Relaxed structures from a DFT study of B at the coincidence interface of Mo(110) with β-Si3N4(0001)

They can include metastable forms and reference structures, such as a clean host or a free molecule. Learned potentials proposed many of the starting structures, and made any amorphous part.

A slab (BMo89N64Si48), relaxed in r2SCAN with the first 43 atoms held:
202
Lattice="0 7.7175 0 -13.6428 0 0 0 0 36.51" pbc="T T F"
N -2.222 1.028 15.489
N -11.529 1.501 15.456
N -6.637 1.457 15.515
Si -1.19 2.458 15.539
N -9.056 4.964 15.523
N -4.761 5.199 15.489
N -13.46 5.405 15.544
Si -8.401 1.648 15.637
Si -4.013 3.615 15.604
N -2.261 3.849 15.639
Si -1.586 5.47 15.646
Si -10.848 7.625 15.613
Si -7.99 6.339 15.655
N -9.079 0.025 15.752
Si -12.052 2.371 16.849
Si -2.784 0.249 16.934
Si -5.623 1.343 16.92
N -0.108 2.521 16.851
Si -5.175 6.053 16.932
N -4.514 7.683 16.855
N -8.998 2.539 17.006
N -4.45 2.666 16.996
N -11.335 4.028 17.02
Si -9.538 4.213 17.011
Si -12.49 5.491 16.966
N -6.906 6.341 17.044
N -11.491 6.929 17.059
N -2.11 6.243 17.164
Mo -10.009 7.399 18.808
Mo -0.08 2.378 18.908
Mo -10.734 2.497 18.911
Mo -8.019 2.453 18.875
Mo -2.741 2.455 18.899
Mo -0.84 5.131 18.929
Mo -3.559 5.167 18.913
Mo -12.633 7.645 18.93
Mo -7.268 7.608 18.887
Mo -5.392 2.706 18.978
Mo -6.336 5.132 18.998
Mo -1.684 7.586 19.049
Mo -4.545 7.692 19.109
Mo -11.815 4.852 19.179
Mo -9.018 5.067 19.243
N -2.361 4.242 6.618
N -9.1 0.044 6.715
N -2.053 7.69 6.693
N -11.546 1.458 6.889
N -6.644 1.482 6.898
N -9.165 4.959 6.914
N -4.966 5.293 6.873
Si -10.79 0.071 7.144
Si -8.222 1.502 7.147
Si -3.99 4.043 7.108
N -0.077 5.205 7.148
Si -1.654 6.109 7.054
Si -8.285 6.277 7.158
Si -0.916 3.729 7.285
Si -2.847 0.057 8.228
Si -5.604 1.476 8.223
Si -12.089 2.286 8.24
N -4.614 0.045 8.262
N -0.238 2.56 8.293
N -4.425 2.84 8.275
N -11.419 3.913 8.267
Si -9.65 4.095 8.27
Si -5.342 6.153 8.251
N -8.939 2.462 8.366
Si -12.457 5.311 8.376
N -7.115 6.39 8.387
N -11.381 6.715 8.353
N -2.303 6.176 8.647
N -2.278 0.974 9.692
Si -1.26 2.367 9.748
N -9.127 0.043 9.771
N -11.673 1.441 9.754
N -6.59 1.529 9.759
Si -8.352 1.659 9.827
Si -4.051 3.687 9.782
N -2.257 3.805 9.758
N -9.134 4.896 9.792
N -4.886 5.247 9.762
Si -8.088 6.314 9.846
Si -10.896 7.584 9.835
N -13.421 5.363 9.855
Si -1.564 5.423 9.925
Si -2.81 0.172 11.172
Si -5.605 1.43 11.192
Si -12.132 2.29 11.193
N -0.253 2.404 11.186
N -4.527 2.827 11.218
N -11.401 3.893 11.236
Si -9.639 4.078 11.237
Si -5.306 6.111 11.201
N -4.573 7.717 11.194
N -8.872 2.487 11.26
Si -12.433 5.317 11.275
N -7.078 6.315 11.261
N -2.062 6.297 11.331
N -11.371 6.731 11.269
N -2.287 1.019 12.623
N -11.608 1.452 12.633
N -6.599 1.47 12.648
Si -1.237 2.435 12.639
N -4.821 5.248 12.647
N -9.09 0.037 12.729
Si -8.36 1.643 12.706
Si -4.035 3.667 12.674
N -2.272 3.858 12.689
N -9.11 4.918 12.678
N -13.426 5.346 12.714
Si -8.049 6.328 12.721
Si -10.847 7.582 12.708
Si -1.558 5.466 12.753
Si -2.805 0.192 14.073
Si -5.609 1.425 14.085
Si -12.104 2.325 14.05
N -0.225 2.447 14.06
N -8.861 2.486 14.148
N -4.523 2.809 14.115
N -11.38 3.932 14.148
Si -9.605 4.089 14.128
Si -12.422 5.352 14.134
Si -5.284 6.101 14.091
N -4.565 7.717 14.107
N -7.044 6.316 14.152
N -2.079 6.306 14.182
N -11.358 6.759 14.163
Mo -11.742 1.158 21.085
Mo -9.004 1.201 21.113
Mo -1.758 3.775 21.108
Mo -13.57 6.318 21.15
Mo -6.293 1.239 21.182
Mo -3.562 1.244 21.164
Mo -0.846 1.192 21.206
Mo -12.67 3.709 21.193
Mo -7.189 3.769 21.233
Mo -4.475 3.812 21.182
Mo -10.841 6.346 21.191
Mo -2.661 6.337 21.179
Mo -8.094 6.412 21.231
Mo -5.403 6.36 21.187
Mo -9.904 3.726 21.25
Mo -13.571 2.464 23.394
Mo -10.841 2.468 23.402
Mo -8.11 2.478 23.415
Mo -5.371 2.491 23.411
Mo -2.652 2.499 23.399
Mo -0.835 5.049 23.396
Mo -11.759 5.054 23.411
Mo -9.028 5.062 23.432
Mo -6.296 5.056 23.418
Mo -3.564 5.066 23.4
Mo -12.655 7.617 23.408
Mo -9.945 7.635 23.398
Mo -7.204 7.642 23.398
Mo -4.469 7.637 23.412
Mo -1.748 7.632 23.395
Mo -11.754 1.194 25.631
Mo -9.02 1.203 25.64
Mo -6.291 1.212 25.63
Mo -3.559 1.197 25.628
Mo -0.837 1.198 25.625
Mo -12.659 3.767 25.631
Mo -9.933 3.768 25.638
Mo -7.199 3.775 25.639
Mo -4.469 3.774 25.641
Mo -1.749 3.769 25.634
Mo -13.572 6.342 25.631
Mo -10.843 6.345 25.643
Mo -8.118 6.345 25.635
Mo -2.652 6.342 25.635
Mo -5.381 6.351 25.629
Mo -7.202 7.636 27.837
Mo -13.568 2.483 27.871
Mo -10.838 2.49 27.882
Mo -8.099 2.501 27.887
Mo -5.378 2.475 27.877
Mo -2.655 2.469 27.871
Mo -0.834 5.049 27.863
Mo -11.754 5.063 27.886
Mo -9.016 5.067 27.88
Mo -6.283 5.067 27.879
Mo -3.583 5.063 27.894
Mo -12.662 7.631 27.879
Mo -9.935 7.63 27.878
Mo -4.488 7.614 27.866
Mo -1.749 7.622 27.883
B -5.798 6.634 29.544
Mo -6.291 1.121 29.984
Mo -11.747 1.187 30.006
Mo -9.003 1.22 29.984
Mo -3.585 1.215 29.988
Mo -0.835 1.217 30.003
Mo -4.447 3.712 29.97
Mo -12.661 3.786 30
Mo -9.924 3.779 30.007
Mo -7.185 3.77 29.978
Mo -1.752 3.761 29.995
Mo -13.61 6.347 30.005
Mo -2.611 6.306 29.974
Mo -10.825 6.35 30.007
Mo -8.052 6.36 29.975

A slab (Mo89N64Si48), relaxed in r2SCAN with the first 43 atoms held:
201
Lattice="0 7.7175 0 -13.6428 0 0 0 0 36.51" pbc="T T F"
N -2.222 1.027 15.489
N -11.529 1.501 15.456
N -6.637 1.457 15.515
Si -1.19 2.458 15.539
N -9.056 4.964 15.523
N -4.761 5.199 15.489
N -13.46 5.405 15.544
Si -8.401 1.647 15.637
Si -4.013 3.615 15.604
N -2.261 3.848 15.639
Si -1.585 5.47 15.646
Si -10.847 7.625 15.612
Si -7.99 6.338 15.655
N -9.079 0.025 15.752
Si -12.051 2.37 16.849
Si -2.784 0.249 16.934
Si -5.623 1.343 16.92
N -0.108 2.52 16.851
Si -5.175 6.053 16.932
N -4.514 7.683 16.855
N -8.998 2.539 17.006
N -4.45 2.666 16.996
N -11.335 4.028 17.02
Si -9.538 4.213 17.011
Si -12.49 5.49 16.966
N -6.905 6.34 17.044
N -11.491 6.929 17.059
N -2.109 6.243 17.164
Mo -10.009 7.399 18.808
Mo -0.08 2.378 18.908
Mo -10.734 2.497 18.911
Mo -8.019 2.453 18.875
Mo -2.741 2.454 18.899
Mo -0.84 5.131 18.929
Mo -3.559 5.166 18.913
Mo -12.633 7.645 18.93
Mo -7.267 7.608 18.887
Mo -5.392 2.705 18.978
Mo -6.336 5.132 18.998
Mo -1.683 7.586 19.049
Mo -4.545 7.692 19.109
Mo -11.814 4.852 19.18
Mo -9.017 5.067 19.243
N -2.409 3.801 6.498
N -9.097 0.028 6.713
N -1.875 0.226 6.808
N -11.557 1.437 6.896
N -6.64 1.445 6.904
N -9.15 4.947 6.908
N -4.887 5.223 6.893
Si -10.786 0.058 7.146
Si -8.217 1.483 7.146
Si -3.952 3.922 7.08
N -0.084 5.213 7.13
Si -8.268 6.264 7.151
Si -1.351 6.428 7.173
Si -0.99 3.717 7.253
N -4.593 0.026 8.237
Si -5.609 1.452 8.237
Si -12.099 2.283 8.24
Si -5.3 6.111 8.231
Si -2.847 0.129 8.269
N -0.217 2.623 8.313
N -4.469 2.807 8.323
N -11.4 3.898 8.257
Si -9.632 4.082 8.263
N -8.932 2.447 8.364
Si -12.44 5.278 8.38
N -7.087 6.366 8.373
N -11.386 6.698 8.351
N -2.232 6.222 8.602
N -2.276 1.003 9.722
Si -1.246 2.4 9.745
N -2.27 3.823 9.749
N -9.124 0.024 9.761
N -11.675 1.431 9.754
N -6.596 1.494 9.77
Si -8.353 1.64 9.828
Si -4.067 3.678 9.783
N -9.121 4.884 9.786
N -4.856 5.257 9.766
N -13.418 5.353 9.849
Si -8.07 6.301 9.834
Si -10.895 7.574 9.833
Si -1.564 5.425 9.914
N -4.567 0.004 11.195
Si -2.807 0.184 11.187
Si -5.607 1.429 11.199
Si -12.131 2.286 11.192
N -0.251 2.417 11.192
N -4.536 2.83 11.229
N -11.396 3.889 11.229
Si -9.633 4.071 11.232
Si -5.297 6.114 11.2
N -8.873 2.476 11.257
Si -12.431 5.311 11.273
N -7.071 6.307 11.256
N -2.059 6.303 11.318
N -11.371 6.725 11.268
N -2.283 1.023 12.634
N -11.609 1.448 12.633
Si -1.235 2.44 12.642
N -4.816 5.254 12.648
N -9.089 0.031 12.725
N -6.601 1.466 12.653
Si -8.361 1.638 12.707
Si -4.037 3.669 12.677
N -2.274 3.86 12.686
N -9.106 4.912 12.673
N -13.426 5.346 12.71
Si -1.559 5.468 12.747
Si -8.046 6.323 12.716
Si -10.847 7.578 12.707
N -4.564 0 14.109
Si -2.804 0.191 14.078
Si -5.608 1.426 14.088
Si -12.103 2.324 14.05
N -0.224 2.45 14.063
N -8.862 2.483 14.148
N -4.523 2.81 14.117
N -11.38 3.932 14.145
Si -9.604 4.088 14.126
Si -12.423 5.352 14.133
Si -5.284 6.102 14.091
N -7.044 6.314 14.151
N -2.078 6.305 14.178
N -11.358 6.758 14.162
Mo -11.743 1.156 21.083
Mo -9.003 1.201 21.113
Mo -1.762 3.774 21.108
Mo -13.572 6.316 21.147
Mo -6.293 1.238 21.183
Mo -3.566 1.245 21.164
Mo -0.849 1.191 21.205
Mo -12.672 3.708 21.191
Mo -9.903 3.724 21.249
Mo -7.19 3.767 21.234
Mo -4.479 3.812 21.184
Mo -10.84 6.345 21.19
Mo -2.665 6.336 21.179
Mo -8.094 6.411 21.232
Mo -5.405 6.358 21.188
Mo -13.575 2.461 23.389
Mo -10.842 2.466 23.399
Mo -8.109 2.474 23.416
Mo -5.376 2.49 23.416
Mo -2.658 2.498 23.396
Mo -0.839 5.048 23.393
Mo -11.76 5.051 23.407
Mo -9.026 5.057 23.432
Mo -6.3 5.057 23.424
Mo -3.57 5.066 23.399
Mo -12.658 7.615 23.403
Mo -9.944 7.633 23.4
Mo -7.203 7.637 23.398
Mo -4.476 7.637 23.417
Mo -1.755 7.633 23.393
Mo -11.758 1.191 25.619
Mo -9.02 1.198 25.633
Mo -6.3 1.202 25.641
Mo -3.572 1.187 25.638
Mo -0.841 1.196 25.621
Mo -12.664 3.765 25.621
Mo -9.936 3.765 25.631
Mo -4.473 3.772 25.641
Mo -1.753 3.765 25.618
Mo -13.576 6.34 25.622
Mo -10.847 6.341 25.635
Mo -8.12 6.347 25.645
Mo -5.385 6.349 25.648
Mo -2.655 6.34 25.631
Mo -7.198 3.782 25.653
Mo -13.573 2.482 27.858
Mo -10.85 2.481 27.866
Mo -8.117 2.488 27.871
Mo -5.386 2.481 27.874
Mo -2.66 2.476 27.864
Mo -0.84 5.046 27.852
Mo -11.759 5.058 27.87
Mo -9.027 5.06 27.883
Mo -6.29 5.055 27.889
Mo -3.589 5.07 27.877
Mo -12.667 7.623 27.872
Mo -9.942 7.635 27.855
Mo -7.186 7.611 27.885
Mo -4.485 7.624 27.885
Mo -1.753 7.624 27.874
Mo -11.753 1.163 29.993
Mo -9.033 1.186 29.99
Mo -6.321 1.226 29.963
Mo -0.826 1.23 29.988
Mo -3.566 1.258 29.961
Mo -9.957 3.732 29.989
Mo -7.205 3.706 29.961
Mo -4.448 3.738 29.966
Mo -12.673 3.801 29.995
Mo -1.747 3.781 29.984
Mo -13.612 6.348 29.999
Mo -10.815 6.333 30.005
Mo -8.204 6.342 29.973
Mo -2.582 6.339 29.97

A slab (BMo89N64Si48), relaxed in r2SCAN with the first 43 atoms held:
202
Lattice="0 7.7175 0 -13.6428 0 0 0 0 36.51" pbc="T T F"
N -2.222 1.028 15.489
N -11.529 1.501 15.456
N -6.637 1.457 15.515
Si -1.19 2.458 15.539
N -9.056 4.964 15.523
N -4.761 5.199 15.489
N -13.46 5.405 15.544
Si -8.401 1.648 15.637
Si -4.013 3.615 15.604
N -2.261 3.849 15.639
Si -1.586 5.47 15.646
Si -10.848 7.625 15.613
Si -7.99 6.339 15.655
N -9.079 0.025 15.752
Si -12.052 2.371 16.849
Si -2.784 0.249 16.934
Si -5.623 1.343 16.92
N -0.108 2.521 16.851
Si -5.175 6.053 16.932
N -4.514 7.683 16.855
N -8.998 2.539 17.006
N -4.45 2.666 16.996
N -11.335 4.028 17.02
Si -9.538 4.213 17.011
Si -12.49 5.491 16.966
N -6.906 6.341 17.044
N -11.491 6.929 17.059
N -2.11 6.243 17.164
Mo -10.009 7.399 18.808
Mo -0.08 2.378 18.908
Mo -10.734 2.497 18.911
Mo -8.019 2.453 18.875
Mo -2.741 2.455 18.899
Mo -0.84 5.131 18.929
Mo -3.559 5.167 18.913
Mo -12.633 7.645 18.93
Mo -7.268 7.608 18.887
Mo -5.392 2.706 18.978
Mo -6.336 5.132 18.998
Mo -1.684 7.586 19.049
Mo -4.545 7.692 19.109
Mo -11.815 4.852 19.179
Mo -9.018 5.067 19.243
N -2.362 4.242 6.617
N -9.1 0.044 6.714
N -2.052 7.69 6.693
N -11.546 1.458 6.888
N -6.644 1.482 6.898
N -9.165 4.959 6.914
N -4.966 5.293 6.873
Si -10.79 0.071 7.143
Si -8.222 1.502 7.146
Si -3.991 4.043 7.107
N -0.078 5.205 7.148
Si -1.655 6.109 7.053
Si -8.285 6.277 7.157
Si -0.917 3.729 7.285
Si -2.847 0.057 8.228
Si -5.604 1.476 8.222
Si -12.089 2.286 8.24
N -4.614 0.045 8.262
N -0.238 2.56 8.293
N -4.425 2.84 8.275
N -11.419 3.913 8.266
Si -9.65 4.095 8.269
Si -5.342 6.153 8.251
N -8.94 2.463 8.366
Si -12.457 5.311 8.376
N -7.115 6.39 8.387
N -11.382 6.715 8.352
N -2.303 6.176 8.646
N -2.278 0.974 9.691
Si -1.26 2.367 9.747
N -9.127 0.043 9.771
N -11.673 1.441 9.753
N -6.591 1.529 9.759
Si -8.352 1.659 9.827
Si -4.051 3.687 9.781
N -2.256 3.806 9.758
N -9.134 4.896 9.792
N -4.886 5.247 9.762
Si -8.088 6.315 9.846
Si -10.896 7.585 9.835
N -13.421 5.363 9.855
Si -1.564 5.424 9.925
N -4.573 -0.001 11.193
Si -2.81 0.172 11.171
Si -5.605 1.431 11.192
Si -12.133 2.29 11.193
N -0.253 2.404 11.186
N -4.527 2.828 11.218
N -11.401 3.893 11.236
Si -9.639 4.078 11.237
Si -5.307 6.111 11.201
N -8.873 2.487 11.259
Si -12.433 5.317 11.274
N -7.078 6.315 11.26
N -2.062 6.297 11.33
N -11.371 6.731 11.269
N -2.287 1.02 12.623
N -11.608 1.452 12.632
N -6.599 1.47 12.648
Si -1.237 2.435 12.638
N -4.822 5.248 12.646
N -9.09 0.037 12.728
Si -8.36 1.644 12.706
Si -4.035 3.667 12.674
N -2.272 3.858 12.688
N -9.11 4.918 12.677
N -13.426 5.346 12.713
Si -8.049 6.328 12.72
Si -10.847 7.582 12.708
Si -1.558 5.467 12.753
Si -2.805 0.192 14.073
Si -5.609 1.425 14.085
Si -12.104 2.325 14.05
N -0.225 2.447 14.06
N -8.861 2.486 14.148
N -4.523 2.809 14.115
N -11.38 3.932 14.147
Si -9.605 4.089 14.128
Si -12.422 5.352 14.133
Si -5.284 6.101 14.09
N -4.565 7.717 14.107
N -7.044 6.316 14.152
N -2.079 6.306 14.181
N -11.358 6.759 14.162
Mo -11.742 1.157 21.085
Mo -9.005 1.202 21.113
Mo -1.76 3.775 21.107
Mo -13.57 6.317 21.147
Mo -6.295 1.24 21.181
Mo -3.564 1.244 21.163
Mo -0.846 1.191 21.206
Mo -12.669 3.708 21.193
Mo -7.19 3.769 21.234
Mo -4.476 3.813 21.183
Mo -10.84 6.346 21.192
Mo -2.662 6.338 21.179
Mo -8.095 6.414 21.231
Mo -5.405 6.359 21.187
Mo -9.904 3.726 21.251
Mo -13.572 2.462 23.392
Mo -10.841 2.467 23.404
Mo -8.11 2.476 23.419
Mo -5.376 2.491 23.411
Mo -2.653 2.498 23.395
Mo -0.834 5.049 23.391
Mo -11.759 5.053 23.411
Mo -9.029 5.063 23.434
Mo -6.303 5.059 23.418
Mo -3.566 5.065 23.399
Mo -12.655 7.617 23.407
Mo -9.945 7.635 23.402
Mo -7.206 7.641 23.399
Mo -4.476 7.641 23.412
Mo -1.749 7.631 23.393
Mo -11.757 1.195 25.628
Mo -9.018 1.199 25.649
Mo -6.299 1.206 25.642
Mo -3.565 1.2 25.625
Mo -0.839 1.2 25.627
Mo -12.662 3.769 25.633
Mo -9.933 3.769 25.635
Mo -7.205 3.777 25.642
Mo -4.477 3.768 25.629
Mo -1.749 3.766 25.625
Mo -13.574 6.341 25.629
Mo -10.845 6.345 25.644
Mo -2.651 6.349 25.621
Mo -8.116 6.351 25.649
Mo -5.385 6.354 25.629
Mo -3.566 5.052 27.83
Mo -13.579 2.481 27.873
Mo -10.849 2.488 27.878
Mo -8.116 2.501 27.88
Mo -5.386 2.492 27.879
Mo -2.671 2.47 27.879
Mo -11.757 5.057 27.877
Mo -9.024 5.069 27.892
Mo -6.282 5.07 27.871
Mo -0.839 5.057 27.873
Mo -12.665 7.625 27.887
Mo -9.94 7.639 27.868
Mo -7.186 7.624 27.904
Mo -4.486 7.616 27.874
Mo -1.757 7.623 27.871
B -4.968 6.057 29.541
Mo -11.759 1.185 29.999
Mo -9.02 1.215 30.001
Mo -3.578 1.2 29.98
Mo -0.853 1.193 30.005
Mo -6.312 1.259 29.969
Mo -12.671 3.783 30.007
Mo -9.942 3.752 30.005
Mo -7.181 3.755 29.986
Mo -1.767 3.755 29.978
Mo -4.47 3.852 29.983
Mo -13.595 6.338 30.001
Mo -10.813 6.342 30.011
Mo -2.72 6.33 29.973
Mo -8.171 6.38 29.976

A slab (BMo89N64Si48), relaxed in r2SCAN with the first 43 atoms held:
202
Lattice="0 7.7175 0 -13.6428 0 0 0 0 36.51" pbc="T T F"
N -2.222 1.028 15.489
N -11.529 1.501 15.456
N -6.637 1.457 15.515
Si -1.19 2.458 15.539
N -9.056 4.964 15.523
N -4.761 5.199 15.489
N -13.46 5.405 15.544
Si -8.401 1.648 15.637
Si -4.013 3.615 15.604
N -2.261 3.849 15.639
Si -1.586 5.47 15.646
Si -10.848 7.625 15.613
Si -7.99 6.339 15.655
N -9.079 0.025 15.752
Si -12.052 2.371 16.849
Si -2.784 0.249 16.934
Si -5.623 1.343 16.92
N -0.108 2.521 16.851
Si -5.175 6.053 16.932
N -4.514 7.683 16.855
N -8.998 2.539 17.006
N -4.45 2.666 16.996
N -11.335 4.028 17.02
Si -9.538 4.213 17.011
Si -12.49 5.491 16.966
N -6.906 6.341 17.044
N -11.491 6.929 17.059
N -2.11 6.243 17.164
Mo -10.009 7.399 18.808
Mo -0.08 2.378 18.908
Mo -10.734 2.497 18.911
Mo -8.019 2.453 18.875
Mo -2.741 2.455 18.899
Mo -0.84 5.131 18.929
Mo -3.559 5.167 18.913
Mo -12.633 7.645 18.93
Mo -7.268 7.608 18.887
Mo -5.392 2.706 18.978
Mo -6.336 5.132 18.998
Mo -1.684 7.586 19.049
Mo -4.545 7.692 19.109
Mo -11.815 4.852 19.179
Mo -9.018 5.067 19.243
N -2.411 3.795 6.498
N -9.099 0.03 6.715
N -1.874 0.231 6.809
N -11.558 1.439 6.896
N -6.641 1.447 6.905
N -9.151 4.948 6.909
N -4.887 5.224 6.894
Si -10.787 0.06 7.146
Si -8.219 1.485 7.147
Si -3.953 3.923 7.08
N -0.086 5.215 7.131
Si -8.27 6.266 7.152
Si -1.349 6.434 7.176
Si -0.993 3.719 7.254
N -4.594 0.028 8.238
Si -5.61 1.454 8.238
Si -12.1 2.284 8.241
Si -5.301 6.113 8.232
Si -2.849 0.132 8.27
N -0.218 2.626 8.314
N -4.471 2.809 8.324
N -11.401 3.9 8.258
Si -9.633 4.083 8.264
N -8.933 2.448 8.366
Si -12.442 5.279 8.381
N -7.088 6.368 8.374
N -11.387 6.7 8.351
N -2.233 6.224 8.602
N -2.277 1.005 9.724
Si -1.247 2.402 9.745
N -2.271 3.825 9.749
N -9.125 0.026 9.762
N -11.676 1.432 9.755
N -6.597 1.495 9.771
Si -8.354 1.642 9.829
Si -4.068 3.68 9.783
N -9.122 4.885 9.787
N -4.857 5.259 9.767
N -13.419 5.355 9.85
Si -8.071 6.302 9.835
Si -10.896 7.576 9.834
Si -1.565 5.427 9.915
N -4.567 0.005 11.196
Si -2.807 0.185 11.188
Si -5.607 1.43 11.2
Si -12.132 2.287 11.193
N -0.252 2.418 11.192
N -4.537 2.832 11.229
N -11.397 3.89 11.23
Si -9.634 4.072 11.233
Si -5.298 6.116 11.201
N -8.873 2.477 11.258
Si -12.432 5.312 11.274
N -7.071 6.308 11.257
N -2.06 6.305 11.319
N -11.371 6.726 11.269
N -2.283 1.024 12.635
N -11.609 1.449 12.633
Si -1.236 2.441 12.642
N -4.817 5.255 12.649
N -9.09 0.032 12.726
N -6.601 1.467 12.654
Si -8.361 1.639 12.707
Si -4.038 3.67 12.677
N -2.274 3.861 12.686
N -9.107 4.913 12.674
N -13.427 5.346 12.711
Si -1.56 5.469 12.747
Si -8.046 6.324 12.716
Si -10.847 7.579 12.707
N -4.565 0.001 14.109
Si -2.805 0.191 14.078
Si -5.609 1.426 14.088
Si -12.103 2.324 14.05
N -8.863 2.484 14.148
N -0.224 2.45 14.063
N -4.523 2.81 14.117
N -11.38 3.932 14.145
Si -9.604 4.089 14.127
Si -12.423 5.352 14.133
Si -5.284 6.103 14.092
N -7.044 6.315 14.151
N -2.078 6.306 14.179
N -11.358 6.758 14.163
Mo -11.743 1.159 21.085
Mo -9.005 1.203 21.113
Mo -1.759 3.776 21.108
Mo -13.57 6.32 21.149
Mo -6.294 1.241 21.181
Mo -3.563 1.246 21.164
Mo -0.847 1.193 21.206
Mo -12.672 3.711 21.193
Mo -7.19 3.77 21.233
Mo -4.476 3.813 21.182
Mo -10.842 6.348 21.191
Mo -2.662 6.338 21.179
Mo -8.095 6.414 21.231
Mo -5.404 6.361 21.187
Mo -9.905 3.728 21.25
Mo -13.573 2.466 23.394
Mo -10.843 2.471 23.402
Mo -8.112 2.48 23.415
Mo -5.372 2.494 23.412
Mo -2.654 2.502 23.399
Mo -11.761 5.057 23.411
Mo -9.03 5.065 23.432
Mo -6.298 5.058 23.419
Mo -3.566 5.068 23.4
Mo -0.836 5.052 23.396
Mo -12.657 7.62 23.408
Mo -9.947 7.638 23.398
Mo -7.206 7.644 23.398
Mo -4.47 7.64 23.412
Mo -1.75 7.634 23.395
Mo -11.756 1.197 25.63
Mo -9.022 1.206 25.64
Mo -6.293 1.215 25.63
Mo -3.561 1.2 25.628
Mo -0.84 1.201 25.625
Mo -12.661 3.77 25.631
Mo -9.935 3.771 25.638
Mo -7.202 3.778 25.639
Mo -4.471 3.776 25.641
Mo -1.751 3.772 25.633
Mo -13.574 6.345 25.631
Mo -10.846 6.348 25.643
Mo -8.12 6.348 25.635
Mo -2.655 6.345 25.635
Mo -5.383 6.354 25.629
Mo -7.205 7.639 27.838
Mo -13.57 2.486 27.87
Mo -10.841 2.494 27.882
Mo -8.102 2.505 27.888
Mo -5.381 2.48 27.878
Mo -2.657 2.472 27.871
Mo -11.756 5.066 27.886
Mo -9.019 5.071 27.88
Mo -6.286 5.071 27.879
Mo -3.585 5.066 27.893
Mo -0.837 5.053 27.863
Mo -12.665 7.635 27.879
Mo -9.938 7.634 27.878
Mo -4.491 7.618 27.867
Mo -1.753 7.625 27.884
B -5.804 6.639 29.546
Mo -6.294 1.125 29.984
Mo -11.75 1.192 30.006
Mo -9.007 1.225 29.984
Mo -3.588 1.222 29.988
Mo -0.838 1.221 30.004
Mo -4.449 3.718 29.971
Mo -12.664 3.79 30.001
Mo -9.927 3.783 30.007
Mo -7.187 3.775 29.979
Mo -1.754 3.764 29.994
Mo -2.613 6.309 29.973
Mo -13.614 6.351 30.006
Mo -10.828 6.354 30.007
Mo -8.058 6.365 29.975
